Relaxed surfaces of CaMg4Zn (Pmma)

Miller indices refer to the conventional cell with roughly a = 8.6 Å, b = 4.4 Å, c = 7.8 Å. A slab's termination, or an adsorbate's site, needn't be the most stable one. Unless it was free, the lattice is the bulk crystal's, which may come from another functional.

A (211) slab (8 Ca, 32 Mg and 8 Zn atoms), relaxed in r2SCAN:
48
Lattice="8.866 0 0 4.3124 11.4387 0 0 0 25.3643" pbc="T T F"
Zn 8.048 1.579 7.68
Mg 9.651 3.788 7.73
Mg 5.353 1.014 8.249
Mg 12.018 10.383 8.232
Mg 6.606 3.78 8.316
Ca 11.469 6.922 8.265
Mg 8.808 9.417 8.301
Mg 8.02 6.482 8.499
Mg 5.75 8.579 8.637
Ca 1.883 0.634 8.769
Zn 5.305 5.935 9.23
Mg 3.586 3.682 9.254
Zn 10.227 10.562 10.361
Mg 7.628 1.381 10.452
Ca 9.335 4.431 10.992
Mg 9.786 7.888 11.069
Mg 7.47 9.973 11.104
Mg 4.527 1.284 11.239
Mg 5.932 4.013 11.347
Mg 6.704 6.986 11.287
Mg 3.589 6.106 11.458
Ca 4.059 9.564 11.491
Zn 3.15 3.416 12.068
Mg 1.424 1.172 12.201
Mg 9.84 10.378 13.163
Zn 8.114 8.133 13.296
Ca 7.204 1.985 13.873
Mg 7.674 5.444 13.907
Mg 5.331 7.537 14.017
Mg 4.56 4.563 14.078
Mg 6.736 10.266 14.126
Mg 3.794 1.577 14.261
Mg 1.478 3.661 14.295
Ca 10.795 7.119 14.372
Mg 12.502 10.169 14.912
Zn 1.036 0.987 15.003
Zn 5.959 5.615 16.134
Mg 7.677 7.868 16.11
Ca 9.381 10.915 16.595
Mg 5.514 2.97 16.727
Mg 3.244 5.068 16.865
Mg 4.658 7.77 17.049
Mg 8.111 1.167 17.132
Mg 2.456 2.132 17.063
Ca 8.66 4.627 17.1
Mg 5.91 10.536 17.115
Mg 10.478 7.762 17.635
Zn 12.082 9.97 17.684

A (001) slab (4 Ca, 16 Mg and 4 Zn atoms), relaxed in r2SCAN:
24
Lattice="4.3723 0 0 0 8.5424 0 0 0 28.8005" pbc="T T F"
Ca 0 2.136 7.682
Mg 2.186 4.793 8.293
Mg 2.186 8.021 8.293
Zn 0 6.407 8.788
Mg 2.186 2.136 10.201
Mg 0 4.331 10.564
Mg 0 8.483 10.564
Mg 2.186 6.407 10.95
Zn 0 2.136 12.106
Mg 2.186 0.505 12.879
Mg 2.186 3.767 12.879
Ca 0 6.407 13.63
Ca 0 2.136 15.17
Mg 2.186 4.776 15.922
Mg 2.186 8.038 15.922
Zn 0 6.407 16.694
Mg 2.186 2.136 17.851
Mg 0 0.059 18.237
Mg 0 4.212 18.237
Mg 2.186 6.407 18.6
Zn 0 2.136 20.013
Mg 2.186 0.521 20.508
Mg 2.186 3.75 20.508
Ca 0 6.407 21.119

A (012) slab (8 Ca, 32 Mg and 8 Zn atoms), relaxed in r2SCAN:
48
Lattice="8.5424 0 0 0 11.6601 0 0 0 26.1343" pbc="T T F"
Zn 2.136 7.612 7.644
Mg 2.136 4.821 7.673
Ca 2.136 1.351 8.257
Mg 0.525 9.687 8.479
Mg 3.747 9.687 8.479
Mg 4.426 6.602 8.584
Mg 8.387 6.602 8.584
Mg 4.803 3.507 9.059
Mg 8.011 3.507 9.059
Ca 6.407 0.311 9.354
Mg 6.407 8.499 9.856
Zn 6.407 5.526 9.984
Zn 2.136 10.902 10.38
Mg 2.136 7.923 10.505
Ca 2.136 4.557 11.014
Mg 0.522 1.364 11.304
Mg 3.749 1.364 11.304
Mg 4.275 9.844 11.625
Mg 8.538 9.844 11.625
Mg 4.786 6.67 11.91
Mg 8.028 6.67 11.91
Ca 6.407 3.463 12.189
Mg 6.407 0.063 12.796
Zn 6.407 8.759 12.847
Zn 2.136 2.534 13.287
Mg 2.136 11.231 13.338
Ca 2.136 7.83 13.945
Mg 0.515 4.624 14.225
Mg 3.756 4.624 14.225
Mg 0.004 1.449 14.51
Mg 4.267 1.449 14.51
Mg 4.793 9.929 14.83
Mg 8.02 9.929 14.83
Ca 6.407 6.736 15.121
Mg 6.407 3.371 15.629
Zn 6.407 0.391 15.755
Zn 2.136 5.768 16.15
Mg 2.136 2.794 16.278
Ca 2.136 10.983 16.78
Mg 0.531 7.786 17.075
Mg 3.74 7.786 17.075
Mg 0.155 4.691 17.55
Mg 4.116 4.691 17.55
Mg 4.796 1.606 17.655
Mg 8.018 1.606 17.655
Ca 6.407 9.942 17.877
Zn 6.407 3.682 18.49
Mg 6.407 6.472 18.462

A (101) slab (8 Ca, 32 Mg and 8 Zn atoms), relaxed in r2SCAN:
48
Lattice="4.3723 0 0 0 23.0185 0 0 0 26.4695" pbc="T T F"
Mg 0 20.113 7.571
Ca 0 0.47 8.481
Ca 0 11.824 8.568
Mg 2.186 6.661 8.676
Mg 2.186 18.08 8.674
Mg 2.186 3.337 9.03
Mg 2.186 14.73 9.034
Mg 2.186 9.551 9.745
Mg 2.186 21.057 9.66
Zn 0 7.976 9.839
Zn 0 19.349 10.131
Mg 0 5.295 10.319
Mg 0 16.678 10.332
Zn 0 2.6 10.597
Zn 0 14.009 10.607
Mg 2.186 0.884 11.143
Mg 2.186 12.341 11.178
Mg 2.186 7.156 11.731
Mg 2.186 18.62 11.753
Mg 2.186 3.903 12.063
Mg 2.186 15.343 12.074
Ca 0 9.831 12.411
Ca 0 21.406 12.403
Mg 0 2.025 13.224
Mg 0 13.481 13.245
Ca 0 5.676 14.059
Ca 0 17.119 14.066
Mg 2.186 0.163 14.396
Mg 2.186 11.604 14.406
Mg 2.186 8.35 14.738
Mg 2.186 19.905 14.716
Mg 2.186 3.165 15.292
Mg 2.186 14.623 15.326
Zn 0 1.498 15.862
Zn 0 12.906 15.872
Mg 0 21.847 16.137
Mg 0 10.212 16.15
Zn 0 19.177 16.339
Zn 0 7.531 16.631
Mg 2.186 5.956 16.725
Mg 2.186 17.468 16.809
Mg 2.186 0.777 17.435
Mg 2.186 12.17 17.439
Mg 2.186 8.846 17.793
Mg 2.186 20.445 17.795
Ca 0 3.683 17.902
Ca 0 15.037 17.989
Mg 0 18.412 18.899

A (212) slab (10 Ca, 40 Mg and 10 Zn atoms), relaxed in r2SCAN:
60
Lattice="11.6601 0 0 -5.102 10.3166 0 0 0 25.9723" pbc="T T F"
Ca 3.066 3.351 7.676
Mg 6.56 2.992 7.917
Mg -3.078 10.267 7.851
Mg 5.112 0.201 8.025
Zn 9.412 2.912 8.047
Mg 8.405 5.401 8.16
Mg 5.346 5.971 8.234
Mg -0.212 4.767 8.263
Mg -1.406 7.782 8.328
Zn 7.4 7.863 8.366
Mg 8.316 0.532 8.739
Ca 1.994 7.516 8.872
Mg 5.231 8.704 9.9
Ca -0.174 1.732 9.951
Zn 6.145 1.357 10.283
Mg 3.251 1.396 10.37
Mg 8.246 3.232 10.619
Mg 5.116 3.826 10.595
Mg -3.274 8.938 10.635
Mg 1.914 4.431 10.651
Zn 4.04 6.294 10.725
Mg 6.989 6.242 10.851
Mg -0.105 9.241 11.072
Ca -1.293 5.959 11.319
Ca 8.203 0.052 12.183
Mg 1.906 7.089 12.393
Zn -2.186 10.091 12.794
Mg 6.499 10.086 12.772
Mg 5.059 1.62 12.923
Mg 1.823 2.208 12.986
Mg 10.247 2.797 13.049
Mg 5.102 7.367 12.986
Zn 0.729 4.643 13.178
Mg 3.705 4.647 13.201
Mg -3.363 7.644 13.58
Ca 7.103 4.365 13.789
Ca -0.164 8.775 14.653
Mg -1.351 5.492 14.9
Mg 3.215 8.492 15.122
Zn 6.163 8.439 15.247
Mg 1.818 5.796 15.337
Mg -3.37 10.303 15.322
Mg 10.19 0.591 15.377
Mg 7.06 1.184 15.353
Mg 0.395 3.021 15.602
Zn 9.161 3.06 15.689
Ca 3.82 2.685 16.022
Mg 4.973 6.029 16.072
Ca -3.45 7.217 17.1
Mg 6.99 3.885 17.234
Zn 2.804 6.87 17.606
Mg -0.051 6.952 17.644
Mg 4.857 8.762 17.738
Mg -1.244 9.966 17.709
Mg 1.798 9.332 17.813
Zn 5.894 1.504 17.925
Mg -1.467 4.216 17.947
Mg 8.746 1.425 18.055
Mg 1.622 4.466 18.121
Ca 0.58 1.066 18.297

A (010) slab (6 Ca, 24 Mg and 6 Zn atoms), relaxed in r2SCAN with the first 12 atoms held:
36
Lattice="7.713 0 0 0 8.5424 0 0 0 25.9507" pbc="T T F"
Mg 0 0 11.882
Ca 3.034 2.136 11.882
Zn 6.088 2.136 11.882
Mg 0 4.271 11.882
Zn 1.625 6.407 11.882
Ca 4.679 6.407 11.882
Mg 5.375 0.53 14.068
Mg 0.351 2.136 14.068
Mg 5.375 3.742 14.068
Mg 2.338 4.801 14.068
Mg 7.362 6.407 14.068
Mg 2.338 8.013 14.068
Mg 0 0 7.512
Mg 0 4.271 7.512
Ca 3.029 2.136 7.628
Zn 6.083 2.136 7.616
Zn 1.63 6.407 7.616
Ca 4.684 6.407 7.628
Mg 5.365 0.508 9.722
Mg 0.375 2.136 9.713
Mg 5.365 3.763 9.722
Mg 2.348 4.779 9.722
Mg 7.338 6.407 9.713
Mg 2.348 8.034 9.722
Mg 0 0 16.218
Ca 3.047 2.136 16.196
Zn 6.097 2.136 16.239
Mg 0 4.271 16.218
Zn 1.616 6.407 16.239
Ca 4.666 6.407 16.196
Mg 5.359 0.467 18.286
Mg 5.359 3.804 18.286
Mg 2.354 4.738 18.286
Mg 2.354 8.076 18.286
Mg 0.397 2.136 18.393
Mg 7.316 6.407 18.393

A (311) slab (10 Ca, 40 Mg and 10 Zn atoms), relaxed in r2SCAN with the first 20 atoms held:
60
Lattice="8.866 0 0 -2.3974 14.2542 0 0 0 26.0907" pbc="T T F"
Mg 5.754 1.643 10.954
Zn 2.899 13.131 11.019
Mg 5.269 8.446 11.196
Mg 0.773 5.501 11.395
Ca 6.227 5.037 11.742
Mg 2.156 8.164 12.069
Ca 6.952 11.291 12.396
Mg 3.54 10.828 12.743
Mg -0.956 7.882 12.942
Zn 1.414 3.198 13.119
Mg 0.956 0.431 13.184
Mg 1.2 12.852 13.233
Mg 4.312 13.769 13.209
Zn 0.742 10.086 13.298
Mg 3.112 5.401 13.476
Mg 7.483 2.456 13.675
Ca 4.071 1.992 14.022
Mg 0 5.119 14.348
Ca 4.795 8.246 14.675
Mg 1.383 7.783 15.022
Mg -2.276 14.085 7.675
Ca 4.8 3.154 8.02
Mg 1.325 2.63 8.14
Mg 2.14 5.532 8.514
Zn 5.718 9.202 8.546
Mg 3.434 14.028 8.499
Zn 7.51 1.901 8.626
Mg 5.332 6.496 8.641
Mg 7.916 4.644 8.699
Mg -1.513 11.399 8.964
Mg 2.993 8.53 9.062
Ca -0.48 8.049 9.486
Mg 4.313 11.227 9.679
Ca 2.635 0.092 10.144
Mg 5.718 13.847 10.533
Mg 1.237 10.905 10.571
Zn 3.545 6.227 10.778
Mg -0.022 2.528 10.92
Mg 3.093 3.459 10.911
Mg 5.776 4.848 15.153
Zn 8.1 0.178 15.406
Mg 5.229 11.631 15.404
Mg -0.95 9.82 15.498
Mg 2.184 10.769 15.47
Zn 7.484 7.065 15.627
Mg 0.938 2.384 15.846
Mg 2.871 13.692 16.057
Ca -0.502 13.175 16.189
Mg 6.742 2.099 16.713
Ca 2.645 5.262 16.935
Mg 8.038 4.789 17.347
Mg 3.729 1.955 17.36
Mg 3.121 8.675 17.722
Zn 5.339 4.131 17.839
Mg 5.704 6.823 17.761
Zn 3.501 11.438 17.764
Mg 0.032 7.758 17.897
Mg 5.267 13.486 17.914
Mg 0.855 10.674 18.189
Ca 6.213 10.167 18.382

A (103) slab (10 Ca, 40 Mg and 10 Zn atoms), relaxed in r2SCAN with the first 25 atoms held:
60
Lattice="4.3723 0 0 0 26.7627 0 0 0 29.0406" pbc="T T F"
Mg 0 20.806 12.058
Mg 2.186 11.445 12.434
Mg 2.186 18.862 13.01
Zn 0 23.319 12.999
Ca 0 1.052 13.117
Mg 2.186 25.062 13.219
Mg 0 16.716 13.289
Mg 2.186 8.369 13.359
Ca 0 5.616 13.462
Zn 0 10.112 13.58
Mg 2.186 14.57 13.569
Mg 2.186 21.987 14.145
Mg 0 12.626 14.52
Mg 2.186 3.265 14.896
Mg 2.186 10.682 15.472
Zn 0 15.139 15.461
Ca 0 19.635 15.579
Mg 2.186 16.882 15.681
Mg 2.186 0.189 15.821
Mg 0 8.536 15.751
Ca 0 24.199 15.924
Zn 0 1.932 16.041
Mg 2.186 6.39 16.031
Mg 2.186 13.807 16.607
Mg 0 4.446 16.982
Mg 2.186 1.157 7.688
Mg 2.186 24.795 8.527
Zn 0 26.495 8.595
Mg 2.186 4.255 8.7
Ca 0 22.052 8.684
Mg 0 2.307 9.593
Mg 2.186 19.668 10.038
Zn 0 4.942 10.358
Mg 2.186 0.339 10.611
Ca 0 9.139 10.772
Mg 2.186 6.474 10.882
Mg 0 24.957 10.851
Mg 2.186 16.545 10.979
Zn 0 18.263 11.02
Ca 0 13.749 11.1
Mg 2.186 22.764 11.104
Mg 2.186 3.427 11.68
Mg 2.186 21.899 17.358
Mg 2.186 2.493 17.939
Ca 0 11.503 17.931
Zn 0 6.988 18.008
Mg 2.186 8.703 18.051
Mg 0 0.332 18.224
Mg 2.186 18.791 18.223
Ca 0 16.021 18.31
Zn 0 20.58 18.504
Mg 2.186 24.978 18.453
Mg 2.186 5.593 18.995
Mg 0 23.079 19.501
Ca 0 3.232 20.363
Mg 2.186 21.095 20.364
Mg 2.186 0.523 20.541
Mg 0 18.774 20.466
Zn 0 25.622 20.52
Mg 2.186 24.202 21.399

A (102) slab (6 Ca, 24 Mg and 6 Zn atoms), relaxed in r2SCAN with the first 15 atoms held:
36
Lattice="4.3723 0 0 0 18.7451 0 0 0 25.8764" pbc="T T F"
Mg 2.186 12.688 11.025
Mg 0 18.026 11.181
Mg 2.186 4.618 11.337
Mg 2.186 15.935 11.74
Mg 2.186 9.761 12.347
Zn 0 11.518 12.336
Ca 0 7.045 12.809
Mg 0 14.133 12.938
Ca 0 2.475 13.067
Zn 0 16.748 13.541
Mg 2.186 18.505 13.53
Mg 2.186 12.331 14.137
Mg 2.186 4.902 14.54
Mg 0 10.24 14.696
Mg 2.186 15.578 14.852
Mg 2.186 1.838 7.692
Mg 2.186 5.048 8.293
Zn 0 0.556 8.78
Mg 2.186 17.582 8.931
Mg 0 3.23 9.429
Ca 0 14.799 9.406
Ca 0 10.197 9.675
Zn 0 5.946 9.846
Mg 2.186 7.539 10.132
Mg 2.186 1.397 10.695
Mg 2.186 8.137 15.191
Mg 2.186 1.945 15.82
Zn 0 3.747 15.866
Ca 0 17.94 16.277
Ca 0 13.462 16.449
Mg 0 6.363 16.478
Mg 2.186 10.699 16.931
Zn 0 9.012 17.112
Mg 2.186 4.52 17.628
Mg 0 2.199 18.03
Mg 2.186 7.722 18.203

A (112) slab (16 Ca, 64 Mg and 16 Zn atoms), relaxed in r2SCAN:
96
Lattice="11.6601 0 0 -5.102 18.0375 0 0 0 25.9778" pbc="T T F"
Mg 6.491 14.193 7.64
Mg 3.481 13.598 8.176
Mg 0.081 4.563 8.265
Mg -3.612 16.677 8.383
Zn -0.789 16.663 8.432
Zn 7.632 7.513 8.492
Mg 4.822 7.424 8.556
Mg 6.351 0.48 8.739
Mg 3.275 1.071 8.72
Mg 6.548 9.932 8.689
Mg -1.976 9.388 8.816
Ca 0.269 12.136 8.848
Ca 8.603 3.196 8.876
Mg 0.247 1.599 9.047
Mg 3.483 10.521 9.037
Ca 4.617 16.831 8.964
Ca 1.326 7.74 9.127
Mg 5.097 3.46 9.188
Zn 2.294 3.509 9.286
Mg -3.25 12.271 9.267
Zn 5.56 12.32 9.324
Mg 1.357 15.373 9.658
Mg 9.762 6.346 9.799
Mg -1.831 14.87 10.123
Mg 6.66 5.845 10.334
Mg 3.401 5.539 10.747
Mg 6.66 14.517 10.722
Zn 2.513 17.514 11.046
Zn -0.764 8.451 11.184
Mg 7.939 8.493 11.25
Mg -0.452 17.501 11.174
Mg 9.767 1.282 11.463
Mg 6.539 1.906 11.531
Ca 0.214 4.095 11.54
Mg 1.362 10.273 11.515
Ca 3.453 13.085 11.471
Mg -1.796 10.884 11.63
Mg 3.363 2.446 11.699
Ca 4.546 8.628 11.743
Mg 6.657 11.428 11.743
Ca -3.828 17.654 11.698
Zn -2.902 13.285 12.049
Mg 0.056 13.295 12.017
Mg 8.478 4.214 12.144
Zn 5.467 4.265 12.128
Mg 4.632 16.261 12.469
Mg 1.362 7.224 12.591
Mg 1.472 15.862 12.931
Mg -1.839 6.813 13.047
Mg -1.729 15.451 13.386
Mg 6.661 6.414 13.509
Mg 7.917 0.423 13.834
Zn 10.929 0.373 13.85
Zn 2.535 9.39 13.928
Mg -0.423 9.38 13.961
Mg 4.637 11.247 14.235
Ca 6.747 14.047 14.235
Mg 1.372 2.191 14.279
Ca 3.461 5.021 14.279
Mg 1.429 11.79 14.348
Ca 4.521 0.542 14.438
Mg 9.857 2.731 14.447
Mg 6.628 3.356 14.515
Ca 7.84 9.59 14.507
Mg -1.729 12.402 14.462
Mg 3.355 14.182 14.728
Mg 0.085 5.174 14.804
Zn 0.397 14.224 14.793
Zn 8.78 5.161 14.931
Mg -3.768 17.135 15.231
Mg 4.634 8.158 15.255
Mg 4.633 16.83 15.643
Mg 1.464 7.805 15.855
Mg 1.531 16.329 16.178
Mg -1.724 7.302 16.32
Zn 2.441 1.128 16.692
Mg 2.883 10.404 16.711
Zn 5.733 10.355 16.654
Mg 11.298 1.177 16.79
Mg 4.488 3.038 16.93
Mg 7.811 12.154 16.941
Ca -1.693 14.935 16.851
Ca 6.676 5.844 17.013
Ca 7.792 1.442 17.102
Ca -0.636 10.539 17.13
Mg 10.044 4.158 17.239
Mg 1.609 13.287 17.162
Mg 1.46 3.567 17.257
Mg 4.746 12.743 17.289
Mg 6.471 15.251 17.422
Zn 0.422 6.012 17.546
Zn 3.661 15.162 17.486
Mg 3.245 5.998 17.595
Mg 4.654 0.074 17.712
Mg 7.812 9.077 17.802
Mg 4.802 8.482 18.338

A (101) slab (4 Ca, 16 Mg and 4 Zn atoms), relaxed in r2SCAN with the first 9 atoms held:
24
Lattice="4.3723 0 0 0 11.5092 0 0 0 25.6489" pbc="T T F"
Zn 0 2.495 10.597
Mg 2.186 0.825 11.144
Mg 2.186 7.129 11.753
Mg 2.186 3.819 12.064
Ca 0 9.89 12.414
Mg 0 1.999 13.235
Ca 0 5.617 14.055
Mg 2.186 0.178 14.405
Mg 2.186 8.378 14.716
Mg 0 8.59 7.58
Ca 0 0.419 8.465
Mg 2.186 6.551 8.692
Mg 2.186 3.265 9.04
Mg 2.186 9.522 9.645
Zn 0 7.829 10.129
Mg 0 5.166 10.351
Mg 2.186 3.157 15.3
Zn 0 1.474 15.878
Mg 0 10.29 16.13
Zn 0 7.584 16.529
Mg 2.186 5.987 16.691
Mg 2.186 0.769 17.448
Mg 2.186 8.911 17.735
Ca 0 3.682 17.895

A (112) slab (8 Ca, 32 Mg and 8 Zn atoms), relaxed in r2SCAN with the first 22 atoms held:
48
Lattice="9.5963 0 0 -3.9842 10.9583 0 0 0 25.5167" pbc="T T F"
Mg 3.277 1.29 10.711
Zn -2.083 7.365 11.15
Mg -1.087 4.591 11.184
Mg 5.087 8.729 11.498
Ca 1.719 9.738 11.519
Mg 5.612 5.53 11.619
Ca -0.091 1.321 11.72
Mg 6.137 2.33 11.741
Zn 3.711 3.694 12.089
Mg 2.715 6.468 12.055
Mg -1.65 9.769 12.528
Mg -0.182 6.912 12.989
Mg 1.285 4.055 13.45
Mg 6.517 7.356 13.923
Zn 5.521 10.129 13.889
Mg 7.08 0.536 14.237
Ca 3.711 1.545 14.258
Mg 3.62 8.294 14.359
Ca 7.513 4.085 14.459
Mg 4.145 5.095 14.48
Zn 1.719 6.459 14.828
Mg 0.723 9.232 14.794
Mg 3.66 1.187 7.6
Mg 1.239 9.543 8.191
Mg 0.843 1.889 8.403
Zn -0.132 4.573 8.439
Mg 7.553 2.743 8.669
Mg 7.021 5.866 8.786
Ca 3.678 7.036 8.861
Ca -2.167 9.54 9.006
Mg 4.081 10.626 9.04
Zn 5.682 0.985 9.33
Mg 4.729 3.683 9.259
Mg 0.303 6.997 9.725
Mg 1.833 4.165 10.205
Mg 0.374 1.569 15.303
Mg -2.204 9.597 15.751
Mg -0.664 6.82 16.255
Zn 7.601 1.87 16.659
Mg 4.533 10.165 16.742
Mg 5.137 3.177 16.945
Ca 1.792 4.294 16.912
Ca 5.533 6.792 17.118
Mg 2.211 7.957 17.199
Mg 5.67 0.116 17.264
Mg 2.744 0.915 17.456
Zn -0.243 9.245 17.533
Mg 7.94 4.29 17.716
